Relaxed structures from a DFT study of S substituting for Mo at the coincidence interface of tetragonal MoSi2(110) with N-terminated wurtzite AlN(000-1)

They can include metastable forms and reference structures, such as a clean host or a free molecule. Learned potentials proposed many of the starting structures, and made any amorphous part.

A periodic cell (Mo26SSi54), relaxed in r2SCAN:
81
Lattice="9.6053 0 0 0 9.6053 0 4.8027 4.8027 11.7272" pbc="T T T"
Si 1.593 1.442 1.256
Si 8.063 1.443 1.258
Si 4.828 1.493 1.288
Si 1.643 4.678 1.288
Si 4.829 4.677 1.27
Si 8.013 4.678 1.288
Si 1.592 7.914 1.255
Si 4.828 7.863 1.288
Si 8.063 7.913 1.257
Si 3.214 3.063 2.597
Si 6.442 3.064 2.597
Si 9.631 3.086 2.601
Si 3.214 6.292 2.597
Si 6.442 6.292 2.597
Si 9.631 6.269 2.601
Si 3.236 9.48 2.601
Si 6.42 9.48 2.601
Si 9.631 9.48 2.569
Mo 1.629 4.678 3.9
Mo 4.828 4.678 3.876
Mo 8.027 4.678 3.9
Mo 1.624 7.882 3.887
Mo 4.828 7.877 3.9
Mo 8.032 7.882 3.887
Mo 1.624 11.079 3.887
Mo 4.828 11.085 3.9
Mo 8.032 11.079 3.887
Si 3.217 3.067 5.168
Si 6.439 3.067 5.168
Si 9.63 3.079 5.177
Si 3.217 6.289 5.167
Si 6.439 6.289 5.168
Si 9.631 6.277 5.177
Si 3.229 9.481 5.177
Si 6.426 9.481 5.177
Si 9.631 9.481 5.159
Si 4.828 4.678 6.403
Si 8.034 4.678 6.51
Si 11.227 4.678 6.51
Si 4.828 7.884 6.51
Si 8.035 7.884 6.504
Si 11.227 7.884 6.504
Si 4.828 11.077 6.51
Si 8.035 11.076 6.504
Si 11.227 11.077 6.504
Mo 3.217 6.289 7.777
Mo 6.438 6.288 7.778
Mo 9.631 6.281 7.799
Mo 3.225 9.48 7.799
Mo 6.431 9.48 7.799
Mo 9.631 9.48 7.796
Mo 3.218 12.673 7.778
Mo 6.438 12.673 7.778
Mo 9.631 12.68 7.799
Si 4.828 4.678 8.784
Si 8.018 4.678 9.108
Si 11.243 4.678 9.108
Si 4.828 7.868 9.108
Si 8.039 7.889 9.083
Si 11.222 7.89 9.083
Si 4.828 11.093 9.108
Si 8.039 11.072 9.083
Si 11.222 11.072 9.083
Si 6.487 6.336 10.434
Si 9.631 6.285 10.418
Si 12.775 6.336 10.434
Si 6.436 9.48 10.418
Si 9.631 9.48 10.436
Si 12.826 9.481 10.418
Si 6.487 12.624 10.436
Si 12.776 12.624 10.434
Si 9.631 12.675 10.418
S 4.821 4.684 10.864
Mo 4.829 7.926 11.725
Mo 8.04 7.889 11.714
Mo 11.222 7.889 11.714
Mo 4.829 11.035 11.725
Mo 8.04 11.071 11.714
Mo 11.222 11.072 11.714
Mo 8.076 14.282 11.725
Mo 11.185 14.283 11.725

A periodic cell (Al36Mo26N36SSi54), relaxed in r2SCAN with the first 30 atoms held:
153
Lattice="9.0347 0 0 4.4959 7.8367 0 1.1527 0.6486 26.192" pbc="T T T"
N 10.333 1.207 21.511
N 4.281 1.218 21.628
N 7.326 1.229 21.636
N 5.795 3.817 21.647
N 8.833 3.816 21.558
N 11.825 3.796 21.621
N 13.349 6.432 21.631
N 7.306 6.453 21.562
N 10.301 6.428 21.676
Al 10.304 2.911 22.219
Al 7.253 8.177 22.232
Al 4.296 2.95 22.343
Al 7.338 2.995 22.297
Al 8.756 5.531 22.294
Al 5.85 5.563 22.297
Al 11.84 5.551 22.33
Al 10.307 8.196 22.339
Al 13.354 8.193 22.272
Si 12.154 7.495 24.739
Mo 9.971 0.997 24.803
Si 7.702 2.291 24.816
Si 9.954 3.616 24.793
Mo 7.682 4.904 24.838
Si 5.426 6.222 24.814
Si 9.951 6.218 24.806
Si 7.698 7.517 24.796
Si 3.211 2.314 24.908
Si 5.39 3.575 24.898
Mo 12.213 4.898 24.947
Mo 5.437 1.001 24.951
Si 7.656 4.891 0.838
Si 12.199 7.522 0.816
Si 0.888 0.971 0.872
Si 5.417 0.974 0.875
Mo 7.678 2.288 0.881
Si 5.427 3.599 0.876
Si 9.937 3.599 0.873
Si 3.144 4.897 0.873
Mo 5.408 6.205 0.881
Mo 9.93 6.209 0.909
Si 7.671 7.511 0.875
Mo 3.156 2.285 0.951
Mo 8.817 0.314 3.14
Si 2.046 1.625 3.145
Si 6.57 1.627 3.122
Si 4.285 2.922 3.149
Si 8.796 2.921 3.128
Mo 6.548 4.233 3.146
Si 4.298 5.548 3.125
Si 8.814 5.544 3.12
Si 6.528 6.835 3.129
Si 11.048 6.838 3.119
Mo 4.3 0.314 3.16
Mo 11.066 4.233 3.157
Si 0.907 0.948 5.388
Si 5.42 0.948 5.38
Mo 3.169 2.268 5.415
Mo 7.692 2.256 5.394
Si 5.438 3.574 5.397
Si 9.955 3.572 5.377
Si 3.152 4.864 5.387
Si 7.662 4.863 5.389
Mo 5.415 6.185 5.398
Mo 9.937 6.169 5.402
Si 7.683 7.49 5.383
Si 12.204 7.493 5.378
Mo 4.31 0.293 7.63
Si 6.57 1.616 7.638
Si 8.805 2.889 7.62
Mo 6.546 4.204 7.646
Si 4.318 5.514 7.639
Si 8.804 5.511 7.643
Si 11.068 6.822 7.606
Mo 8.834 0.292 7.66
Si 2.063 1.589 7.669
Si 4.3 2.877 7.696
Mo 11.085 4.184 7.684
Si 6.531 6.814 7.652
Si 5.428 0.917 9.841
Mo 7.724 2.274 9.845
Si 3.204 4.82 9.811
Mo 9.88 6.209 9.789
Si 7.706 7.422 9.841
Si 12.114 7.568 9.832
Si 0.924 0.948 9.945
Si 9.863 3.598 9.884
Si 7.667 4.882 9.927
Mo 5.414 6.103 9.892
Si 5.492 3.555 9.995
Mo 3.244 2.159 10.051
S 11.194 3.681 11.66
Mo 11.916 6.105 11.929
Mo 8.753 0.382 12.065
Si 4.672 2.473 12.19
Si 7.088 2.489 12.219
Si 8.922 6.381 12.174
Si 5.38 5.955 12.316
Si 6.968 8.094 12.262
Si 6.021 0.31 12.507
N 4.3 2.919 13.915
N 7.286 3.007 13.942
N 8.795 5.688 13.896
N 5.773 5.605 14.013
N 2.761 0.4 14.064
N 11.806 5.638 14.056
N 8.814 0.419 14.175
N 10.299 2.99 14.173
N 5.825 0.407 14.276
Al 8.828 3.898 14.548
Al 2.764 3.864 14.58
Al 5.773 3.851 14.624
Al 1.268 1.307 14.732
Al 4.24 6.507 14.724
Al 7.287 6.481 14.674
Al 10.321 6.452 14.739
Al 4.262 1.242 14.753
Al 7.35 1.298 14.79
N 2.82 3.872 16.515
N 5.785 3.854 16.502
N 8.766 3.896 16.489
N 7.29 6.468 16.537
N 1.286 1.235 16.609
N 4.287 1.252 16.598
N 7.309 1.274 16.637
N 4.282 6.47 16.591
N 10.301 6.463 16.602
Al 10.31 3.015 17.108
Al 4.284 2.997 17.214
Al 7.3 3.019 17.213
Al 5.783 5.588 17.199
Al 8.793 5.596 17.211
Al 11.816 5.584 17.227
Al 7.281 8.207 17.216
Al 10.298 8.211 17.244
Al 13.312 8.211 17.234
N 10.318 2.99 19.016
N 4.297 2.975 19.09
N 7.295 2.984 19.09
N 5.791 5.572 19.077
N 8.806 5.59 19.08
N 11.812 5.583 19.114
N 7.3 8.191 19.073
N 10.3 8.193 19.124
N 13.3 8.188 19.099
Al 10.323 1.242 19.649
Al 4.295 1.233 19.746
Al 8.82 3.843 19.694
Al 11.815 3.834 19.73
Al 7.297 6.455 19.707
Al 7.312 1.239 19.752
Al 5.793 3.841 19.756
Al 4.291 6.451 19.75
Al 10.304 6.45 19.779

A periodic cell (Al36Mo26N36SSi54), relaxed in r2SCAN with the first 30 atoms held:
153
Lattice="9.0347 0 0 4.4959 7.8367 0 1.1527 0.6486 26.192" pbc="T T T"
N 10.333 1.207 21.511
N 4.281 1.218 21.628
N 7.326 1.229 21.636
N 5.795 3.817 21.647
N 8.833 3.816 21.558
N 11.825 3.796 21.621
N 13.349 6.432 21.631
N 7.306 6.453 21.562
N 10.301 6.428 21.676
Al 10.304 2.911 22.219
Al 7.253 8.177 22.232
Al 4.296 2.95 22.343
Al 7.338 2.995 22.297
Al 8.756 5.531 22.294
Al 5.85 5.563 22.297
Al 11.84 5.551 22.33
Al 10.307 8.196 22.339
Al 13.354 8.193 22.272
Si 12.154 7.495 24.739
Mo 9.971 0.997 24.803
Si 7.702 2.291 24.816
Si 9.954 3.616 24.793
Mo 7.682 4.904 24.838
Si 5.426 6.222 24.814
Si 9.951 6.218 24.806
Si 7.698 7.517 24.796
Si 3.211 2.314 24.908
Si 5.39 3.575 24.898
Mo 12.213 4.898 24.947
Mo 5.437 1.001 24.951
Si 7.653 4.923 0.846
Si 12.194 7.553 0.824
Si 0.885 1.004 0.88
Si 5.412 1.007 0.883
Mo 7.674 2.319 0.887
Si 5.422 3.631 0.883
Si 9.932 3.631 0.881
Si 3.14 4.928 0.879
Mo 5.406 6.238 0.885
Mo 9.928 6.24 0.913
Si 7.668 7.544 0.885
Mo 3.154 2.316 0.955
Mo 8.809 0.375 3.148
Si 6.558 1.688 3.143
Si 8.786 2.983 3.141
Si 4.292 5.611 3.136
Si 8.805 5.609 3.137
Si 6.526 6.901 3.141
Si 11.039 6.902 3.133
Mo 4.294 0.377 3.172
Si 2.038 1.687 3.158
Si 4.281 2.986 3.16
Mo 6.542 4.298 3.155
Mo 11.057 4.296 3.164
Si 0.895 1.041 5.4
Si 5.407 1.041 5.422
Mo 7.674 2.345 5.407
Mo 3.161 2.36 5.419
Si 5.432 3.666 5.426
Si 9.938 3.664 5.393
Si 3.145 4.96 5.383
Si 7.653 4.957 5.41
Mo 5.406 6.279 5.404
Mo 9.922 6.265 5.416
Si 7.678 7.585 5.426
Si 12.185 7.585 5.397
Si 8.773 3.013 7.645
Si 4.314 5.649 7.623
Mo 4.279 0.432 7.696
Mo 8.81 0.422 7.651
Si 2.051 1.723 7.66
Si 6.552 1.719 7.713
Si 4.301 3.009 7.708
Mo 6.545 4.315 7.653
Mo 11.067 4.319 7.653
Si 8.778 5.651 7.69
Si 6.533 6.932 7.683
Si 11.031 6.952 7.658
Si 9.836 3.775 9.746
Si 3.221 4.969 9.759
Mo 5.383 6.288 9.84
Mo 9.918 6.318 9.845
Si 0.945 1.04 9.866
Mo 7.699 2.408 9.923
Si 12.173 7.599 9.879
Mo 3.196 2.376 9.967
Si 5.473 3.691 10.042
Si 7.677 7.549 10.027
Si 5.407 1.107 10.097
Si 7.6 5.04 10.161
Mo 10.244 2.751 11.938
S 10.931 5.329 11.871
Mo 8.858 0.302 12.016
Si 2.361 0.473 12.172
Si 3.862 3.387 12.248
Si 10.872 8.087 12.155
Si 8.787 5.018 12.258
Si 4.985 5.564 12.258
Si 7.774 2.548 12.354
N 4.261 2.877 13.945
N 5.743 5.474 13.93
N 7.302 8.108 13.924
N 10.304 8.067 13.894
N 7.281 2.857 14.036
N 8.76 5.46 13.988
N 10.318 2.885 14.13
N 13.332 8.078 14.181
N 11.815 5.462 14.348
Al 4.311 1.13 14.562
Al 5.764 3.751 14.619
Al 7.244 6.362 14.574
Al 7.316 1.086 14.696
Al 1.284 1.151 14.686
Al 8.818 3.722 14.724
Al 10.309 6.334 14.667
Al 2.76 3.746 14.766
Al 4.253 6.358 14.753
N 4.309 1.156 16.467
N 5.787 3.767 16.505
N 7.276 6.376 16.472
N 1.292 1.151 16.57
N 7.284 1.153 16.565
N 2.79 3.733 16.633
N 8.788 3.771 16.579
N 4.301 6.378 16.628
N 10.263 6.403 16.561
Al 4.3 2.881 17.204
Al 7.279 2.896 17.204
Al 10.309 2.889 17.211
Al 5.793 5.502 17.204
Al 8.779 5.525 17.194
Al 11.796 5.511 17.179
Al 7.301 8.119 17.151
Al 10.279 8.123 17.219
Al 13.308 8.121 17.204
N 7.308 8.142 19.029
N 4.304 2.912 19.085
N 7.29 2.92 19.081
N 10.312 2.923 19.072
N 5.798 5.52 19.085
N 8.8 5.54 19.069
N 11.802 5.536 19.096
N 10.295 8.145 19.106
N 13.298 8.144 19.081
Al 1.291 1.175 19.654
Al 4.294 1.182 19.743
Al 7.31 1.186 19.75
Al 2.787 3.791 19.723
Al 8.808 3.796 19.695
Al 4.284 6.403 19.733
Al 7.299 6.413 19.7
Al 5.794 3.79 19.753
Al 10.302 6.402 19.768

A periodic cell (Al36Mo26N36SSi54), relaxed in r2SCAN with the first 30 atoms held:
153
Lattice="9.0347 0 0 4.4959 7.8367 0 1.1527 0.6486 26.192" pbc="T T T"
N 10.333 1.207 21.511
N 4.281 1.218 21.628
N 7.326 1.229 21.636
N 5.795 3.817 21.647
N 8.833 3.816 21.558
N 11.825 3.796 21.621
N 13.349 6.432 21.631
N 7.306 6.453 21.562
N 10.301 6.428 21.676
Al 10.304 2.911 22.219
Al 7.253 8.177 22.232
Al 4.296 2.95 22.343
Al 7.338 2.995 22.297
Al 8.756 5.531 22.294
Al 5.85 5.563 22.297
Al 11.84 5.551 22.33
Al 10.307 8.196 22.339
Al 13.354 8.193 22.272
Si 12.154 7.495 24.739
Mo 9.971 0.997 24.803
Si 7.702 2.291 24.816
Si 9.954 3.616 24.793
Mo 7.682 4.904 24.838
Si 5.426 6.222 24.814
Si 9.951 6.218 24.806
Si 7.698 7.517 24.796
Si 3.211 2.314 24.908
Si 5.39 3.575 24.898
Mo 12.213 4.898 24.947
Mo 5.437 1.001 24.951
Si 7.658 4.899 0.835
Si 12.198 7.53 0.816
Si 0.888 0.979 0.873
Si 5.418 0.982 0.875
Mo 3.156 2.293 0.945
Mo 7.678 2.296 0.877
Si 5.427 3.607 0.875
Si 9.936 3.607 0.873
Si 3.144 4.905 0.871
Mo 5.41 6.213 0.876
Mo 9.932 6.217 0.903
Si 7.672 7.52 0.875
Mo 8.814 0.328 3.134
Si 2.045 1.638 3.144
Si 6.571 1.642 3.124
Si 4.286 2.936 3.143
Si 8.795 2.935 3.125
Mo 11.067 4.243 3.148
Mo 6.553 4.251 3.138
Si 4.296 5.563 3.112
Si 8.817 5.562 3.117
Si 6.531 6.852 3.124
Si 11.048 6.854 3.121
Mo 4.299 0.335 3.15
Si 0.899 0.971 5.383
Si 5.432 0.973 5.381
Mo 3.176 2.281 5.418
Mo 7.693 2.273 5.388
Si 5.439 3.593 5.366
Si 9.947 3.595 5.369
Si 3.155 4.895 5.369
Si 7.677 4.887 5.4
Mo 5.41 6.213 5.369
Mo 9.939 6.204 5.383
Si 7.697 7.513 5.377
Si 12.197 7.515 5.398
Si 8.819 2.928 7.64
Mo 11.081 4.228 7.611
Mo 6.569 4.253 7.575
Si 4.31 5.535 7.619
Si 6.511 6.831 7.563
Si 11.04 6.841 7.64
Mo 4.323 0.308 7.66
Mo 8.808 0.311 7.673
Si 2.046 1.637 7.661
Si 6.577 1.644 7.682
Si 4.335 2.921 7.681
Si 8.848 5.58 7.678
Si 3.255 4.758 9.718
Si 7.618 7.506 9.695
Si 9.823 4.1 9.795
Si 7.523 4.863 9.757
Mo 5.397 6.169 9.845
Si 0.948 1 9.916
Mo 3.204 2.251 9.886
Mo 7.736 2.35 9.863
Si 12.102 7.567 9.906
Si 5.47 1.15 10.04
Si 5.467 3.59 10.352
S 8.379 7.046 11.691
Mo 10.294 2.863 11.88
Mo 11.811 5.82 11.866
Mo 8.828 0.342 12.05
Si 3.836 3.461 12.21
Si 10.678 8.072 12.215
Si 7.79 2.571 12.328
Si 5.236 5.803 12.277
Si 2.232 0.514 12.384
Si 9.432 5.193 12.399
N 4.24 3.007 13.943
N 5.759 0.379 13.995
N 7.295 2.963 14.003
N 5.789 5.571 13.962
N 2.731 0.381 14.093
N 10.313 2.964 14.135
N 8.844 5.54 14.075
N 11.796 5.605 14.138
N 8.803 0.359 14.222
Al 4.263 1.268 14.62
Al 5.774 3.828 14.603
Al 7.303 6.434 14.635
Al 7.284 1.209 14.707
Al 8.816 3.803 14.735
Al 2.741 3.877 14.708
Al 4.255 6.456 14.721
Al 10.324 6.479 14.722
Al 1.234 1.261 14.784
N 4.293 1.24 16.511
N 5.788 3.834 16.494
N 7.29 6.438 16.514
N 1.277 1.229 16.636
N 7.275 1.231 16.58
N 2.783 3.847 16.588
N 8.786 3.834 16.593
N 4.287 6.435 16.598
N 10.296 6.471 16.592
Al 4.287 2.97 17.199
Al 7.276 2.966 17.218
Al 10.314 2.976 17.221
Al 5.79 5.565 17.2
Al 8.795 5.583 17.21
Al 11.806 5.584 17.238
Al 7.295 8.185 17.179
Al 10.275 8.203 17.238
Al 13.288 8.182 17.214
N 7.305 8.178 19.047
N 4.297 2.959 19.079
N 7.288 2.96 19.09
N 10.319 2.969 19.078
N 5.793 5.559 19.079
N 8.806 5.577 19.079
N 11.807 5.575 19.121
N 10.292 8.185 19.117
N 13.291 8.176 19.086
Al 1.287 1.213 19.655
Al 4.289 1.222 19.747
Al 2.788 3.826 19.741
Al 8.809 3.832 19.702
Al 4.29 6.44 19.749
Al 7.298 6.445 19.704
Al 7.307 1.221 19.757
Al 5.79 3.827 19.756
Al 10.3 6.442 19.782

A periodic cell (Al36Mo26N36SSi54), relaxed in r2SCAN with the first 30 atoms held:
153
Lattice="9.0347 0 0 4.4959 7.8367 0 1.1527 0.6486 26.192" pbc="T T T"
N 10.333 1.207 21.511
N 4.281 1.218 21.628
N 7.326 1.229 21.636
N 5.795 3.817 21.647
N 8.833 3.816 21.558
N 11.825 3.796 21.621
N 13.349 6.432 21.631
N 7.306 6.453 21.562
N 10.301 6.428 21.676
Al 10.304 2.911 22.219
Al 7.253 8.177 22.232
Al 4.296 2.95 22.343
Al 7.338 2.995 22.297
Al 8.756 5.531 22.294
Al 5.85 5.563 22.297
Al 11.84 5.551 22.33
Al 10.307 8.196 22.339
Al 13.354 8.193 22.272
Si 12.154 7.495 24.739
Mo 9.971 0.997 24.803
Si 7.702 2.291 24.816
Si 9.954 3.616 24.793
Mo 7.682 4.904 24.838
Si 5.426 6.222 24.814
Si 9.951 6.218 24.806
Si 7.698 7.517 24.796
Si 3.211 2.314 24.908
Si 5.39 3.575 24.898
Mo 12.213 4.898 24.947
Mo 5.437 1.001 24.951
Si 7.649 4.913 0.836
Si 12.189 7.542 0.816
Si 0.879 0.992 0.871
Si 5.408 0.995 0.875
Mo 3.147 2.305 0.945
Mo 7.669 2.309 0.875
Si 5.417 3.621 0.871
Si 9.928 3.621 0.87
Si 3.136 4.919 0.872
Mo 5.401 6.226 0.875
Mo 9.923 6.229 0.901
Si 7.661 7.532 0.874
Mo 4.285 0.351 3.148
Mo 8.799 0.354 3.132
Si 2.027 1.665 3.142
Si 6.55 1.667 3.119
Si 4.268 2.963 3.14
Si 8.781 2.963 3.114
Mo 6.531 4.274 3.135
Mo 11.048 4.279 3.145
Si 4.282 5.59 3.119
Si 8.799 5.589 3.117
Si 6.511 6.877 3.125
Si 11.03 6.881 3.119
Si 0.882 1.006 5.397
Si 5.386 1.009 5.374
Mo 3.142 2.318 5.385
Mo 7.671 2.31 5.366
Si 5.406 3.637 5.401
Si 9.925 3.629 5.368
Si 3.133 4.928 5.365
Si 7.644 4.931 5.36
Mo 5.387 6.25 5.384
Mo 9.904 6.242 5.41
Si 7.65 7.548 5.38
Si 12.178 7.551 5.378
Si 2.041 1.682 7.64
Si 6.573 1.695 7.562
Si 8.772 2.987 7.619
Mo 6.514 4.268 7.571
Mo 11.037 4.293 7.606
Si 4.262 5.595 7.635
Mo 4.263 0.379 7.657
Mo 8.811 0.378 7.668
Si 4.235 2.943 7.68
Si 8.749 5.6 7.674
Si 6.505 6.878 7.674
Si 11.037 6.885 7.653
Si 5.478 1.009 9.687
Si 9.822 3.768 9.714
Si 5.566 3.666 9.762
Si 3.254 4.415 9.793
Mo 5.348 6.178 9.847
Si 0.973 0.96 9.906
Mo 7.689 2.359 9.856
Mo 9.882 6.266 9.866
Si 12.132 7.524 9.909
Si 7.618 7.375 10.011
Si 7.634 4.941 10.382
S 4.745 1.435 11.69
Mo 10.32 2.71 11.859
Mo 11.835 5.659 11.879
Mo 8.797 0.325 12.049
Si 2.41 0.446 12.185
Si 9.295 5.073 12.236
Si 7.864 2.658 12.314
Si 3.697 3.305 12.348
Si 5.332 5.94 12.296
Si 10.867 7.967 12.432
N 7.315 2.933 13.998
N 4.247 2.971 14.044
N 5.809 5.544 13.969
N 8.86 5.506 13.973
N 7.332 8.134 13.964
N 10.351 2.905 14.144
N 11.822 5.526 14.13
N 10.355 8.128 14.132
N 13.343 8.149 14.221
Al 4.315 1.195 14.64
Al 5.797 3.807 14.618
Al 7.346 6.392 14.592
Al 1.323 1.181 14.704
Al 8.855 3.775 14.699
Al 4.269 6.409 14.726
Al 10.34 6.375 14.736
Al 7.363 1.193 14.757
Al 2.748 3.826 14.779
N 4.322 1.198 16.524
N 5.814 3.804 16.506
N 7.321 6.405 16.489
N 1.322 1.181 16.589
N 7.318 1.209 16.612
N 2.804 3.813 16.631
N 8.813 3.807 16.568
N 4.303 6.399 16.601
N 10.319 6.417 16.601
Al 4.316 2.933 17.208
Al 7.306 2.946 17.224
Al 10.329 2.927 17.207
Al 5.816 5.54 17.193
Al 8.814 5.547 17.212
Al 7.324 8.146 17.178
Al 10.309 8.162 17.234
Al 13.333 8.151 17.208
Al 11.829 5.551 17.262
N 7.32 8.158 19.047
N 4.313 2.938 19.086
N 7.304 2.946 19.093
N 10.327 2.944 19.069
N 5.808 5.543 19.075
N 8.818 5.557 19.08
N 11.821 5.557 19.136
N 10.309 8.163 19.116
N 13.313 8.157 19.082
Al 1.303 1.194 19.657
Al 4.306 1.202 19.746
Al 2.798 3.804 19.738
Al 8.823 3.813 19.703
Al 7.311 6.428 19.705
Al 7.324 1.204 19.752
Al 5.804 3.812 19.756
Al 4.305 6.425 19.75
Al 10.311 6.425 19.785

A periodic cell (Al36Mo26N36SSi54), relaxed in r2SCAN with the first 30 atoms held:
153
Lattice="9.0347 0 0 4.4959 7.8367 0 1.1527 0.6486 26.192" pbc="T T T"
N 10.333 1.207 21.511
N 4.281 1.218 21.628
N 7.326 1.229 21.636
N 5.795 3.817 21.647
N 8.833 3.816 21.558
N 11.825 3.796 21.621
N 13.349 6.432 21.631
N 7.306 6.453 21.562
N 10.301 6.428 21.676
Al 10.304 2.911 22.219
Al 7.253 8.177 22.232
Al 4.296 2.95 22.343
Al 7.338 2.995 22.297
Al 8.756 5.531 22.294
Al 5.85 5.563 22.297
Al 11.84 5.551 22.33
Al 10.307 8.196 22.339
Al 13.354 8.193 22.272
Si 12.154 7.495 24.739
Mo 9.971 0.997 24.803
Si 7.702 2.291 24.816
Si 9.954 3.616 24.793
Mo 7.682 4.904 24.838
Si 5.426 6.222 24.814
Si 9.951 6.218 24.806
Si 7.698 7.517 24.796
Si 3.211 2.314 24.908
Si 5.39 3.575 24.898
Mo 12.213 4.898 24.947
Mo 5.437 1.001 24.951
Si 7.644 4.913 0.841
Si 12.185 7.543 0.821
Si 0.874 0.992 0.876
Si 5.404 0.996 0.882
Mo 7.664 2.308 0.885
Si 5.413 3.621 0.878
Si 9.922 3.62 0.877
Si 3.13 4.918 0.878
Mo 5.396 6.228 0.881
Mo 9.917 6.229 0.909
Si 7.659 7.534 0.882
Mo 3.143 2.305 0.95
Mo 8.791 0.351 3.144
Si 2.014 1.663 3.141
Si 6.543 1.668 3.143
Si 4.26 2.963 3.149
Si 8.764 2.959 3.146
Mo 6.522 4.281 3.141
Si 4.272 5.592 3.128
Si 8.791 5.589 3.124
Si 6.507 6.881 3.138
Si 11.024 6.884 3.123
Mo 4.277 0.359 3.171
Mo 11.036 4.273 3.16
Si 0.861 1.014 5.4
Si 5.394 1.011 5.443
Mo 3.126 2.328 5.403
Mo 7.648 2.323 5.404
Si 5.405 3.629 5.375
Si 9.899 3.624 5.4
Si 3.11 4.932 5.374
Si 7.636 4.927 5.375
Mo 5.383 6.245 5.407
Mo 9.902 6.237 5.402
Si 7.655 7.561 5.411
Si 12.156 7.566 5.398
Si 4.246 2.937 7.575
Mo 6.507 4.293 7.618
Si 4.239 5.606 7.614
Si 8.776 5.622 7.601
Mo 4.268 0.371 7.684
Mo 8.775 0.381 7.653
Si 2.005 1.669 7.664
Si 8.709 2.955 7.727
Mo 11.012 4.276 7.655
Si 6.496 6.93 7.671
Si 11.009 6.911 7.657
Si 6.55 1.69 7.858
Si 5.342 3.592 9.72
Si 3.171 4.84 9.742
Si 9.793 3.733 9.808
Si 7.591 5.09 9.768
Mo 5.286 6.25 9.794
Si 9.895 1.054 9.907
Mo 3.181 2.3 9.919
Mo 9.856 6.253 9.928
Si 12.115 7.632 9.908
Si 5.38 1.026 10.113
Si 7.641 7.512 10.118
S 6.679 3.917 11.463
Mo 11.866 5.716 11.945
Mo 10.361 2.781 11.959
Mo 13.361 8.101 12.057
Si 2.346 0.435 12.222
Si 3.735 3.363 12.23
Si 10.819 8.07 12.204
Si 9.465 5.126 12.255
Si 5.287 5.816 12.301
Si 7.955 2.488 12.44
N 4.319 2.957 13.917
N 8.869 5.51 13.949
N 5.825 5.538 13.988
N 7.344 8.145 13.956
N 10.334 8.17 13.97
N 7.394 2.88 14.095
N 10.379 2.911 14.175
N 11.852 5.55 14.156
N 13.349 8.148 14.227
Al 4.334 1.215 14.578
Al 5.849 3.782 14.601
Al 7.361 6.393 14.584
Al 1.327 1.186 14.72
Al 2.812 3.823 14.715
Al 8.892 3.79 14.727
Al 4.303 6.412 14.74
Al 10.353 6.422 14.667
Al 7.346 1.146 14.767
N 4.337 1.203 16.482
N 5.832 3.799 16.495
N 7.335 6.409 16.481
N 1.331 1.182 16.597
N 7.321 1.188 16.617
N 2.835 3.811 16.591
N 8.836 3.817 16.588
N 4.325 6.402 16.61
N 10.328 6.434 16.555
Al 4.334 2.933 17.193
Al 7.324 2.94 17.211
Al 10.359 2.935 17.196
Al 5.835 5.534 17.188
Al 8.833 5.56 17.202
Al 11.838 5.552 17.227
Al 13.344 8.149 17.216
Al 7.341 8.151 17.164
Al 10.309 8.161 17.231
N 7.33 8.16 19.038
N 4.323 2.937 19.078
N 7.314 2.944 19.087
N 10.342 2.947 19.063
N 5.819 5.541 19.074
N 8.829 5.563 19.074
N 11.826 5.558 19.115
N 10.313 8.163 19.113
N 13.322 8.159 19.088
Al 1.313 1.197 19.653
Al 4.312 1.204 19.745
Al 7.33 1.205 19.749
Al 2.809 3.807 19.732
Al 8.834 3.815 19.695
Al 4.311 6.422 19.743
Al 7.32 6.43 19.701
Al 5.814 3.81 19.751
Al 10.32 6.425 19.781
